Relaxed structures from a DFT study of these cases:
- an N dangling bond (backed by two Si) with added F near the interface of Si3N4 on Si(001)
- an N dangling bond (backed by two Si) near the interface of Si3N4 on Si(001)

They can include metastable forms and reference structures, such as a clean host or a free molecule. Learned potentials proposed many of the starting structures, and made any amorphous part.

A periodic cell (H17N72Si163, charge -1), relaxed in r2SCAN:
252
Lattice="11.5491 0 0 0 11.5491 0 0.5542 0.4135 28.1478" pbc="T T T"
H 7.305 2.62 0.002
Si 6.611 8.868 0.027
N 6.93 3.574 0.058
N 11.422 5.045 0.107
N 6.534 10.583 0.102
H 0.132 6.007 0.288
N 4.055 3.956 0.449
N 4.157 0.214 0.566
Si 9.712 0.445 0.799
Si 9.909 4.585 0.948
Si 9.718 8.455 0.936
Si 2.502 3.473 1.131
Si 5.669 3.809 1.191
Si 2.551 11.521 1.23
Si 2.835 7.726 1.328
Si 5.652 11.38 1.386
Si 5.232 7.823 1.542
Si 9.967 2.382 2.193
Si 2.135 5.667 2.343
Si 9.772 6.396 2.364
Si 5.998 1.904 2.538
Si 5.892 5.805 2.498
Si 9.64 10.185 2.471
Si 2.167 9.638 2.571
Si 2.275 1.814 2.691
Si 5.716 9.666 2.927
Si 8.036 2.161 3.702
Si 0.182 6.057 3.69
Si 0.199 2.151 3.768
Si 7.878 6.053 3.758
Si 0.101 9.879 3.762
Si 3.978 5.772 3.884
Si 7.829 9.845 3.941
Si 4.159 1.929 4.034
Si 3.843 9.737 4.216
Si 0.184 4.109 5.098
Si 7.929 4.078 5.099
Si 0.172 7.923 5.136
Si 0.168 0.227 5.179
Si 7.896 0.272 5.209
Si 7.853 7.885 5.232
Si 4.048 3.923 5.29
Si 3.949 7.701 5.313
Si 4.005 0.128 5.483
Si 6.022 4.032 6.549
Si 9.826 4.059 6.503
Si 9.81 7.861 6.544
Si 9.81 0.183 6.587
Si 2.063 4.029 6.552
Si 2.022 7.849 6.61
Si 5.931 7.842 6.592
Si 2.013 0.207 6.679
Si 6.015 0.189 6.672
Si 9.81 2.154 7.906
Si 5.966 5.933 7.949
Si 9.811 5.95 7.926
Si 9.805 9.772 7.94
Si 5.977 2.15 7.97
Si 2.036 2.156 7.979
Si 2.053 5.931 7.951
Si 2.067 9.772 7.967
Si 5.97 9.76 7.965
Si 4.007 2.159 9.286
Si 7.908 2.154 9.308
Si 11.683 2.155 9.342
Si 11.709 5.934 9.329
Si 4.007 5.959 9.278
Si 7.885 5.952 9.303
Si 7.883 9.745 9.331
Si 4.018 9.78 9.298
Si 11.714 9.751 9.344
Si 4.014 0.191 10.588
Si 7.888 0.188 10.595
Si 11.711 0.18 10.62
Si 3.996 4.074 10.674
Si 7.877 4.071 10.707
Si 11.711 4.065 10.736
Si 7.869 7.824 10.731
Si 11.723 7.821 10.738
Si 4.012 7.851 10.69
Si 5.947 0.229 11.915
Si 2.1 0.211 11.95
Si 5.911 4.09 12.037
Si 9.794 11.677 11.961
Si 2.108 4.085 12.091
Si 9.793 4.077 12.086
Si 2.115 7.837 12.114
Si 5.914 7.835 12.093
Si 9.793 7.789 12.101
Si 2.141 2.108 13.348
Si 5.878 2.132 13.307
Si 9.801 2.064 13.262
Si 9.791 9.764 13.348
Si 2.07 9.862 13.323
Si 5.971 9.877 13.271
Si 2.136 5.937 13.596
Si 5.877 5.919 13.554
Si 9.798 5.924 13.588
Si 7.849 2.026 14.524
Si 11.723 2.031 14.588
Si 4.041 10.029 14.567
Si 7.857 9.745 14.672
Si 11.703 9.786 14.707
Si 4.021 2.2 14.787
Si 7.806 5.852 14.916
Si 11.758 5.932 14.982
Si 4.022 5.932 15.111
Si 7.845 11.726 15.919
Si 4.115 8.229 15.969
Si 11.637 11.733 16.016
Si 4.009 0.288 16.123
Si 7.864 3.747 16.073
Si 11.715 3.798 16.093
Si 7.767 7.873 16.142
Si 11.835 7.987 16.239
Si 3.993 3.811 16.572
H 9.61 9.797 17.116
Si 9.679 0.687 17.281
Si 9.794 3.161 17.28
Si 9.737 8.31 17.302
Si 2.354 8.687 17.393
Si 6.026 11.708 17.387
Si 1.986 11.796 17.397
Si 5.902 8.535 17.461
Si 6.171 3.223 17.642
Si 1.804 3.316 17.731
N 6.069 10.138 18.176
N 2.106 10.255 18.254
N 1.621 1.647 18.479
N 6.28 1.556 18.453
N 2.765 7.437 18.54
N 5.649 7.379 18.731
H 6.381 6.677 18.807
N 9.806 4.002 18.868
N 6.65 4.341 18.939
N 1.334 4.53 18.937
H 11.583 7.187 18.894
H 6.797 10.102 18.902
N 4.016 5.103 19.427
Si 4.174 6.836 19.404
N 11.128 9.901 19.433
Si 9.923 11.165 19.4
Si 1.352 7.339 19.538
Si 9.817 8.724 19.607
Si 8.227 4.073 19.67
Si 11.33 4.253 19.76
Si 1.241 10.158 19.79
Si 0.78 1.375 20.054
N 8.742 10.086 20.11
N 10.665 0.879 20.224
Si 6.418 1.692 20.219
Si 5.369 4.307 20.184
Si 2.47 4.897 20.263
H 10.045 1.656 20.427
N 1.633 8.74 20.54
N 7.827 2.627 20.61
N 5.105 2.711 20.694
N 0.506 2.932 20.661
N 1.746 6.34 20.813
N 1.591 11.543 20.804
H 4.013 10.289 20.86
N 9.293 7.767 20.969
H 6.124 8.669 21.038
N 8.395 5.057 21.078
N 4.156 7.179 21.173
N 10.952 5.075 21.263
N 5.992 0.569 21.501
Si 2.581 7.736 21.526
H 6.52 5.798 21.606
Si 8.35 9.225 21.596
N 5.779 5.111 21.657
Si 9.596 6.161 21.679
N 6.623 9.229 21.727
N 3.089 4.377 21.807
N 3.991 10.408 21.875
Si 8.301 3.6 21.996
Si 11.249 3.497 22.051
Si 4.887 1.804 22.159
Si 4.282 5.71 22.209
Si 2.656 11.482 22.233
Si 5.703 10.579 22.298
N 3.17 1.586 22.357
N 9.784 2.784 22.379
H 11.605 8.788 22.492
Si 2.502 3.115 22.842
H 11.026 11.598 22.8
N 11.316 7.979 23.03
N 2.414 8.094 23.107
N 0.817 3.052 23.226
N 8.978 9.552 23.211
N 9.291 6.432 23.403
N 7.992 3.826 23.701
N 8.223 0.957 23.848
N 5.443 2.04 23.814
Si 9.828 8.094 23.82
N 2.1 10.85 23.803
N 10.893 11.543 23.809
Si 9.099 2.431 23.908
N 4.207 5.958 23.903
Si 1.109 7.442 23.927
N 6.06 10.828 23.998
N 1.354 5.797 24.087
H 4.447 7.93 24.224
Si 9.228 11.091 24.174
Si 2.682 9.258 24.316
Si 6.592 0.884 24.446
N 3.086 3.539 24.373
H 0.594 5.295 24.542
Si 8.38 5.354 24.481
Si 2.824 5.213 24.745
N 4.318 8.836 24.663
Si 0.8 11.555 24.774
Si 11.966 2.763 24.856
N 7.031 6.33 24.856
Si 5.491 5.678 25.009
N 10.26 2.545 25.082
Si 4.476 2.815 25.072
N 1.416 8.444 25.318
Si 5.578 9.765 25.294
N 1.289 1.503 25.534
N 10.115 8.406 25.533
N 5.244 4.165 25.778
N 8.803 10.826 25.833
N 11.933 4.104 25.915
N 9.109 4.944 26.009
N 11.893 10.722 26.142
N 6.578 1.001 26.188
N 3.931 1.747 26.314
Si 10.277 3.767 26.265
N 6.974 8.851 26.261
Si 11.671 9.041 26.256
Si 8.821 9.205 26.344
N 2.811 5.347 26.481
N 5.164 6.56 26.532
Si 6.783 7.066 26.473
N 4.717 10.59 26.487
Si 2.311 1.729 26.938
Si 5.034 0.629 26.99
H 4.038 10.034 26.99
Si 7.996 11.901 27.035
Si 4.45 5.096 27.057
Si 1.417 4.589 27.162
H 10.24 3.269 27.635
Si 8.546 5.25 27.681
N 7.747 6.684 27.724
Si 12.005 11.071 27.824
N 9.026 1.295 27.907
N 2.065 3.193 27.936
H 2.997 8.321 28.048
N 8.892 9.067 28.041
N 11.635 9.239 28.024
N 2.04 11.893 27.99

A periodic cell (H17N72Si163, charge +1), relaxed in r2SCAN:
252
Lattice="11.5491 0 0 0 11.5491 0 0.5542 0.4135 28.1478" pbc="T T T"
N 11.45 5.04 0.128
N 6.68 10.537 0.133
H 0.172 5.996 0.325
N 4.051 3.945 0.487
N 4.208 0.185 0.573
Si 9.703 0.438 0.792
Si 9.98 4.556 1.01
Si 9.67 8.28 0.965
Si 2.498 3.443 1.163
Si 5.672 3.928 1.193
Si 2.581 11.49 1.234
Si 2.755 7.695 1.332
Si 5.716 11.388 1.394
Si 5.132 7.819 1.538
Si 9.989 2.342 2.219
Si 2.128 5.635 2.368
Si 9.534 10.127 2.394
Si 6.079 1.949 2.461
Si 9.795 6.327 2.452
Si 5.887 5.853 2.558
Si 2.142 9.62 2.571
Si 2.304 1.778 2.703
Si 5.703 9.662 2.913
Si 8.058 2.159 3.713
Si 11.596 9.849 3.71
Si 0.23 2.132 3.779
Si 0.218 6.038 3.752
Si 7.876 6.05 3.813
Si 3.959 5.782 3.914
Si 4.221 1.943 3.99
Si 7.801 9.822 3.95
Si 3.828 9.731 4.207
Si 0.194 4.079 5.126
Si 7.935 4.061 5.126
Si 0.17 7.932 5.148
Si 0.144 0.194 5.158
Si 7.894 0.259 5.208
Si 4.07 3.911 5.288
Si 3.953 7.712 5.332
Si 7.861 7.888 5.269
Si 4.029 0.138 5.449
Si 9.835 4.047 6.524
Si 2.02 0.195 6.64
Si 9.807 0.171 6.589
Si 2.083 4.016 6.559
Si 6.027 4.022 6.567
Si 5.933 7.836 6.614
Si 2.024 7.854 6.62
Si 9.82 7.857 6.568
Si 6.016 0.178 6.674
Si 9.811 2.138 7.916
Si 9.819 5.941 7.941
Si 2.039 2.133 7.969
Si 5.98 2.134 7.979
Si 2.061 5.925 7.952
Si 5.972 5.924 7.964
Si 2.079 9.779 7.966
Si 5.977 9.757 7.979
Si 9.811 9.77 7.956
Si 4.006 2.142 9.287
Si 7.911 2.142 9.318
Si 11.691 2.143 9.342
Si 7.892 5.944 9.315
Si 11.721 5.926 9.336
Si 4.01 5.952 9.285
Si 7.889 9.739 9.344
Si 4.024 9.776 9.306
Si 11.727 9.752 9.347
Si 4.02 0.183 10.599
Si 7.894 0.18 10.609
Si 11.72 0.175 10.629
Si 3.997 4.062 10.674
Si 7.883 4.06 10.715
Si 11.72 4.054 10.739
Si 4.018 7.844 10.696
Si 7.876 7.816 10.74
Si 11.735 7.818 10.739
Si 5.952 0.222 11.926
Si 2.107 0.204 11.961
Si 5.913 4.08 12.039
Si 9.803 11.671 11.971
Si 2.114 4.075 12.095
Si 9.801 4.068 12.09
Si 2.123 7.831 12.12
Si 5.92 7.828 12.099
Si 9.803 7.784 12.105
Si 5.884 2.126 13.315
Si 9.809 2.058 13.27
Si 2.077 9.854 13.332
Si 5.977 9.868 13.279
Si 2.149 2.102 13.356
Si 9.799 9.756 13.356
Si 2.144 5.929 13.599
Si 5.882 5.91 13.556
Si 9.807 5.917 13.591
Si 7.855 2.022 14.531
Si 11.731 2.025 14.597
Si 4.048 10.021 14.577
Si 7.863 9.739 14.677
Si 11.712 9.778 14.715
Si 4.028 2.191 14.794
Si 7.812 5.845 14.916
Si 11.767 5.925 14.986
Si 4.028 5.925 15.115
Si 7.849 11.72 15.925
Si 4.123 8.219 15.978
Si 11.647 11.726 16.022
Si 4.015 0.281 16.132
Si 7.871 3.744 16.079
Si 11.724 3.794 16.101
Si 7.769 7.866 16.145
Si 11.846 7.977 16.246
Si 3.999 3.806 16.573
H 9.617 9.79 17.128
Si 9.686 0.683 17.279
Si 9.802 3.155 17.283
Si 9.743 8.3 17.297
Si 2.362 8.681 17.402
Si 6.031 11.701 17.394
Si 1.993 11.789 17.406
Si 5.91 8.531 17.471
Si 6.175 3.22 17.645
Si 1.814 3.309 17.738
N 6.079 10.132 18.188
N 2.112 10.249 18.268
N 1.626 1.642 18.49
N 6.283 1.552 18.464
N 2.776 7.436 18.559
H 6.389 6.668 18.81
N 5.663 7.378 18.751
N 9.815 3.987 18.882
H 11.584 7.178 18.908
H 6.821 10.095 18.898
N 6.659 4.333 18.952
N 1.347 4.52 18.954
Si 4.187 6.835 19.414
N 11.129 9.898 19.448
Si 9.927 11.166 19.394
N 4.027 5.103 19.452
Si 1.356 7.331 19.544
Si 9.82 8.721 19.599
Si 8.235 4.059 19.675
Si 11.341 4.242 19.767
Si 1.243 10.151 19.795
Si 0.781 1.37 20.056
N 8.739 10.086 20.104
N 10.666 0.876 20.233
Si 6.42 1.692 20.22
Si 5.382 4.307 20.195
Si 2.48 4.893 20.276
H 10.045 1.662 20.391
N 7.83 2.619 20.632
N 1.629 8.734 20.557
N 5.11 2.713 20.71
N 0.513 2.924 20.68
N 1.752 6.333 20.825
N 1.589 11.539 20.816
H 3.986 10.244 20.873
N 9.292 7.77 20.975
N 8.397 5.046 21.086
H 6.115 8.659 21.051
N 4.168 7.178 21.196
N 10.956 5.067 21.274
N 5.998 0.573 21.515
Si 2.587 7.726 21.527
H 6.526 5.802 21.61
Si 8.34 9.231 21.574
N 5.794 5.104 21.68
Si 9.597 6.153 21.658
N 6.617 9.228 21.733
N 3.097 4.384 21.837
N 3.983 10.402 21.883
Si 8.303 3.596 22.008
Si 11.252 3.489 22.06
Si 4.891 1.808 22.165
Si 4.299 5.71 22.225
Si 2.652 11.484 22.23
Si 5.694 10.584 22.276
N 3.176 1.583 22.386
N 9.785 2.78 22.408
H 11.62 8.71 22.391
H 11.031 11.606 22.822
Si 2.504 3.115 22.855
N 11.317 7.963 23.006
N 2.409 8.07 23.115
N 0.818 3.049 23.247
N 8.967 9.559 23.212
N 9.281 6.434 23.384
N 8.006 3.832 23.737
N 5.454 2.047 23.832
Si 9.822 8.09 23.761
N 2.092 10.847 23.812
N 10.896 11.549 23.832
N 8.234 0.945 23.908
Si 9.107 2.43 23.932
N 4.245 5.952 23.942
Si 1.096 7.417 23.913
N 6.031 10.839 23.991
N 1.367 5.782 24.104
Si 9.246 11.08 24.183
H 4.404 7.929 24.254
Si 2.635 9.248 24.307
N 3.088 3.538 24.397
Si 6.588 0.882 24.454
H 0.611 5.268 24.549
Si 8.426 5.362 24.474
N 4.262 8.83 24.702
Si 2.84 5.214 24.759
Si 0.806 11.547 24.789
Si 11.973 2.76 24.873
N 7.064 6.312 24.902
Si 5.522 5.632 25.038
N 10.26 2.567 25.116
Si 4.47 2.8 25.079
N 1.369 8.425 25.309
Si 5.514 9.791 25.253
N 10.073 8.375 25.488
N 1.281 1.492 25.559
N 5.26 4.133 25.818
N 11.957 4.096 25.943
N 8.841 10.794 25.885
N 9.178 5.025 26.029
N 6.587 0.977 26.212
N 6.909 8.887 26.18
Si 11.616 9.023 26.225
Si 8.749 9.155 26.234
N 11.899 10.697 26.155
N 3.928 1.725 26.32
Si 10.302 3.785 26.288
Si 6.787 7.136 26.411
N 2.842 5.355 26.503
N 5.25 6.52 26.616
N 4.761 10.562 26.551
H 3.969 10.068 26.942
Si 5.034 0.628 27
Si 2.307 1.711 26.954
Si 8.033 11.916 27.034
Si 4.463 5.073 27.095
Si 1.449 4.584 27.179
H 7.247 3.724 27.354
N 8.092 7.092 27.579
H 10.214 3.345 27.68
Si 8.731 5.442 27.687
Si 11.983 11.063 27.83
N 9.065 1.33 27.867
N 2.082 3.181 27.947
N 8.633 8.471 27.944
N 7.32 4.503 28.006
H 2.928 8.281 28.046
N 11.458 9.195 27.98
N 2.049 11.863 27.999
Si 6.942 9.303 28.099

A periodic cell (H17N72Si163, charge +1), relaxed in HSE06:
252
Lattice="11.5491 0 0 0 11.5491 0 0.5542 0.4135 28.1478" pbc="T T T"
N 11.459 5.017 0.147
N 6.671 10.531 0.132
H 0.156 5.984 0.313
N 4.054 3.952 0.491
N 4.204 0.184 0.573
Si 9.696 0.428 0.795
Si 9.981 4.545 1.013
Si 9.661 8.281 0.953
Si 2.505 3.443 1.164
Si 5.674 3.934 1.192
Si 2.578 11.489 1.232
Si 2.762 7.693 1.352
Si 5.71 11.383 1.391
Si 5.136 7.818 1.547
Si 9.984 2.334 2.219
Si 2.13 5.63 2.371
Si 9.797 6.324 2.446
Si 9.536 10.122 2.395
Si 6.077 1.948 2.457
Si 5.889 5.852 2.565
Si 2.148 9.622 2.579
Si 2.304 1.776 2.703
Si 5.704 9.662 2.914
Si 8.055 2.156 3.713
Si 11.598 9.847 3.711
Si 0.228 2.131 3.778
Si 0.219 6.037 3.751
Si 7.88 6.05 3.815
Si 3.959 5.783 3.915
Si 4.222 1.943 3.989
Si 7.803 9.822 3.952
Si 3.832 9.735 4.212
Si 0.193 4.079 5.125
Si 7.936 4.06 5.126
Si 0.172 7.931 5.148
Si 0.145 0.194 5.158
Si 7.895 0.259 5.209
Si 4.071 3.912 5.289
Si 3.955 7.712 5.331
Si 7.863 7.887 5.27
Si 4.032 0.142 5.453
Si 9.835 4.046 6.525
Si 2.021 0.197 6.64
Si 9.809 0.171 6.59
Si 2.083 4.016 6.559
Si 6.028 4.021 6.567
Si 5.934 7.836 6.614
Si 2.026 7.854 6.62
Si 9.822 7.856 6.568
Si 6.02 0.178 6.676
Si 9.812 2.137 7.917
Si 9.82 5.94 7.941
Si 2.039 2.135 7.97
Si 5.982 2.135 7.98
Si 2.062 5.926 7.951
Si 5.973 5.924 7.964
Si 2.08 9.781 7.965
Si 5.979 9.757 7.979
Si 9.813 9.77 7.956
Si 4.008 2.143 9.287
Si 7.912 2.143 9.319
Si 11.691 2.144 9.343
Si 7.893 5.944 9.316
Si 11.721 5.927 9.336
Si 4.012 5.953 9.285
Si 7.891 9.738 9.345
Si 4.025 9.776 9.307
Si 11.728 9.752 9.348
Si 4.021 0.183 10.599
Si 7.895 0.181 10.609
Si 11.72 0.176 10.629
Si 3.999 4.062 10.674
Si 7.884 4.061 10.716
Si 11.721 4.055 10.739
Si 4.019 7.844 10.696
Si 7.877 7.816 10.742
Si 11.736 7.819 10.74
Si 5.953 0.222 11.927
Si 2.108 0.204 11.96
Si 5.915 4.081 12.04
Si 9.803 11.672 11.971
Si 2.115 4.076 12.094
Si 9.802 4.07 12.091
Si 2.124 7.83 12.12
Si 5.921 7.827 12.101
Si 9.803 7.785 12.106
Si 5.885 2.126 13.316
Si 9.81 2.06 13.271
Si 2.077 9.855 13.33
Si 5.978 9.869 13.28
Si 2.149 2.102 13.355
Si 9.798 9.758 13.357
Si 2.144 5.928 13.598
Si 5.883 5.909 13.559
Si 9.807 5.918 13.592
Si 7.857 2.024 14.532
Si 11.732 2.028 14.597
Si 4.048 10.021 14.575
Si 7.864 9.741 14.681
Si 11.712 9.779 14.713
Si 4.028 2.189 14.793
Si 7.814 5.846 14.92
Si 11.767 5.925 14.986
Si 4.028 5.92 15.114
Si 7.85 11.725 15.927
Si 4.12 8.217 15.974
Si 11.65 11.727 16.018
Si 4.016 0.279 16.132
Si 7.869 3.742 16.084
Si 11.723 3.794 16.103
Si 7.772 7.869 16.147
Si 11.846 7.981 16.244
Si 3.998 3.801 16.572
H 9.625 9.81 17.12
Si 9.692 0.683 17.273
Si 9.802 3.151 17.285
Si 9.747 8.318 17.295
Si 2.36 8.684 17.4
Si 6.032 11.703 17.396
Si 1.993 11.79 17.404
Si 5.905 8.531 17.466
Si 6.172 3.213 17.652
Si 1.812 3.306 17.739
N 6.084 10.132 18.177
N 2.112 10.248 18.262
N 1.627 1.642 18.485
N 6.279 1.553 18.469
N 2.772 7.436 18.553
N 5.65 7.377 18.742
H 6.376 6.67 18.805
N 9.812 3.98 18.883
H 11.584 7.19 18.889
H 6.825 10.093 18.885
N 6.655 4.327 18.954
N 1.344 4.514 18.956
N 4.023 5.1 19.45
Si 4.178 6.833 19.412
N 11.138 9.893 19.44
Si 9.94 11.16 19.386
Si 1.356 7.332 19.535
Si 9.829 8.721 19.6
Si 8.232 4.056 19.677
Si 11.338 4.235 19.768
Si 1.25 10.152 19.789
Si 0.787 1.367 20.049
N 8.757 10.083 20.102
N 10.677 0.871 20.221
Si 6.415 1.703 20.224
Si 5.378 4.307 20.198
Si 2.477 4.895 20.274
H 10.057 1.653 20.396
N 7.826 2.625 20.637
N 1.631 8.732 20.55
N 5.106 2.716 20.718
N 0.513 2.92 20.68
N 1.746 6.334 20.818
N 1.599 11.539 20.809
H 3.982 10.238 20.887
N 9.299 7.773 20.977
N 8.397 5.048 21.084
H 6.124 8.672 21.055
N 4.16 7.173 21.192
N 10.951 5.059 21.273
N 5.997 0.584 21.52
Si 2.58 7.721 21.523
H 6.526 5.797 21.608
Si 8.35 9.237 21.572
N 5.79 5.107 21.677
Si 9.598 6.154 21.66
N 6.627 9.247 21.727
N 3.095 4.387 21.834
N 3.988 10.412 21.892
Si 8.309 3.6 22.008
Si 11.251 3.485 22.059
Si 4.89 1.809 22.171
Si 4.293 5.708 22.221
Si 2.652 11.489 22.228
Si 5.699 10.595 22.279
N 3.176 1.587 22.387
N 9.785 2.774 22.404
H 11.621 8.679 22.378
H 11.02 11.618 22.831
Si 2.503 3.119 22.854
N 11.315 7.945 23.004
N 2.405 8.071 23.11
N 0.819 3.058 23.247
N 8.974 9.563 23.209
N 9.27 6.439 23.381
N 8.017 3.833 23.734
N 5.452 2.044 23.838
Si 9.82 8.091 23.754
N 2.081 10.855 23.804
N 10.888 11.561 23.839
N 8.235 0.948 23.92
Si 9.113 2.43 23.931
N 4.245 5.949 23.939
Si 1.097 7.414 23.916
N 6.035 10.839 23.995
N 1.375 5.783 24.121
Si 9.243 11.08 24.19
H 4.387 7.936 24.266
Si 2.624 9.258 24.296
N 3.087 3.534 24.398
Si 6.587 0.88 24.46
Si 8.428 5.361 24.475
H 0.625 5.27 24.572
N 4.25 8.844 24.7
Si 2.848 5.21 24.763
Si 0.801 11.555 24.787
Si 11.979 2.767 24.873
N 7.063 6.299 24.912
Si 5.517 5.63 25.04
N 10.267 2.581 25.111
Si 4.466 2.793 25.082
N 1.36 8.437 25.298
Si 5.513 9.791 25.254
N 10.069 8.38 25.48
N 1.281 1.494 25.56
N 5.249 4.132 25.818
N 11.96 4.098 25.949
N 8.831 10.787 25.887
N 9.183 5.032 26.029
N 6.584 0.973 26.216
N 6.905 8.879 26.178
Si 11.607 9.034 26.213
Si 8.743 9.15 26.231
N 11.896 10.704 26.151
N 3.928 1.712 26.318
Si 10.305 3.791 26.291
Si 6.789 7.126 26.416
N 2.844 5.351 26.508
N 5.249 6.516 26.613
N 4.775 10.549 26.567
H 3.971 10.064 26.938
Si 5.036 0.62 27.003
Si 2.308 1.705 26.956
Si 8.028 11.909 27.038
Si 4.463 5.069 27.097
Si 1.455 4.574 27.185
H 7.233 3.751 27.344
N 8.1 7.105 27.577
H 10.198 3.332 27.678
Si 8.731 5.449 27.684
Si 11.975 11.061 27.827
N 9.062 1.315 27.872
N 2.095 3.175 27.949
N 8.625 8.461 27.934
N 7.314 4.522 28.002
N 11.445 9.205 27.967
N 2.041 11.861 28.002
H 2.934 8.28 28.068
Si 6.931 9.3 28.082
